Relaxed structures: P4/nmm AcOCl(001) on Pm-3m BaSnO3(100)

1 cell of AcOCl(001) on 1 of BaSnO3(100), with [010] along [010]; the film is strained by −2.7% and −2.7% in the plane and +3.8% along its normal. The learned potential PET-MAD placed the film on the substrate, for up to three pairs of terminations. DFT then relaxed up to 6 Å on each side of the interface, with the rest of the substrate held and the rest of the film rigid, and the same atoms of each slab alone.

The interface (6 Ac, 5 Ba, 6 Cl, 21 O and 5 Sn atoms), relaxed in r2SCAN+rVV10:
43
Lattice="4.1233 0 0 0 4.1233 0 0 0 53.76" pbc="T T F"
O 2.059 2.06 6.514
Ba 0.001 4.122 6.638
O 0 2.06 8.574
Sn 2.061 2.059 8.553
O 2.062 4.122 8.574
O 2.061 2.062 10.623
Ba 4.121 4.12 10.652
O 2.062 0 12.687
O 0 2.062 12.687
Sn 2.062 2.062 12.687
Ba 0 0 14.748
O 2.062 2.062 14.748
O 2.062 0 16.81
O 0 2.062 16.81
Sn 2.062 2.062 16.81
Ba 0 0 18.872
O 2.062 2.062 18.872
O 2.062 0 20.935
O 0 2.062 20.935
Sn 2.062 2.062 20.924
Ba 0 0 23.04
O 2.062 2.062 22.978
Sn 2.062 2.062 24.994
O 2.062 0 25.065
O 0 2.062 25.065
Cl 2.063 2.063 27.679
Ac 0.002 0.002 28.903
O 2.063 0.002 30.23
O 0.001 2.063 30.23
Ac 2.064 2.064 31.546
Cl 0.002 0.002 32.921
Cl 2.066 2.067 34.867
Ac 0.004 0.005 36.25
O 2.066 0.001 37.573
O 0.001 2.068 37.571
Ac 2.064 2.063 38.895
Cl 0.002 0.002 40.279
Cl 2.066 2.067 42.224
Ac 0.003 0.005 43.565
O 2.071 0.005 44.884
O 0.007 2.07 44.882
Ac 2.065 2.068 46.186
Cl 4.121 0.011 47.594

The strained slab of P4/nmm AcOCl(001) alone (6 Ac, 6 Cl and 6 O atoms), relaxed in r2SCAN+rVV10:
18
Lattice="4.1233 0 0 0 4.1233 0 0 0 33.6" pbc="T T F"
Cl 2.069 2.054 6.7
Ac 0.007 4.116 8.136
O 0.007 2.054 9.456
O 2.069 4.116 9.456
Ac 2.069 2.054 10.774
Cl 0.007 4.116 12.149
Cl 2.071 2.057 14.095
Ac 0.009 4.118 15.478
O 0.006 2.058 16.799
O 2.071 4.114 16.801
Ac 2.069 2.053 18.123
Cl 0.007 4.116 19.507
Cl 2.071 2.057 21.453
Ac 0.008 4.119 22.793
O 0.012 2.06 24.111
O 2.076 4.119 24.112
Ac 2.07 2.058 25.414
Cl 0.002 0.001 26.823

The interface (6 Ac, 5 Ba, 6 Cl, 21 O and 5 Sn atoms), relaxed in r2SCAN+rVV10:
43
Lattice="4.1233 0 0 0 4.1233 0 0 0 56" pbc="T T F"
Sn 2.06 2.06 7.428
O 4.122 2.059 7.41
O 2.064 4.122 7.41
Ba 4.122 4.12 9.401
O 2.062 2.061 9.455
O 0.001 2.061 11.511
Sn 2.062 2.06 11.517
O 2.064 4.122 11.511
Ba 0 0 13.571
O 2.062 2.062 13.571
O 2.062 0 15.633
O 0 2.062 15.633
Sn 2.062 2.062 15.633
Ba 0 0 17.695
O 2.062 2.062 17.695
O 2.062 0 19.756
O 0 2.062 19.756
Sn 2.062 2.062 19.756
Ba 0.001 0 21.793
O 2.062 2.061 21.818
O 0 2.061 23.852
Sn 2.062 2.061 23.895
O 2.062 4.123 23.852
Ba 0.001 4.122 25.768
O 2.062 2.061 25.944
Cl 0.006 4.112 28.941
Ac 2.068 2.05 30.276
O 0.005 2.05 31.595
O 2.067 4.112 31.596
Ac 0.006 4.112 32.915
Cl 2.068 2.05 34.284
Cl 0.008 4.114 36.23
Ac 2.069 2.052 37.613
O 0.009 2.048 38.936
O 2.067 4.115 38.934
Ac 0.006 4.111 40.258
Cl 2.068 2.05 41.642
Cl 0.008 4.114 43.587
Ac 2.068 2.053 44.928
O 0.013 2.053 46.247
O 2.073 4.117 46.245
Ac 0.007 4.116 47.549
Cl 2.063 2.058 48.957
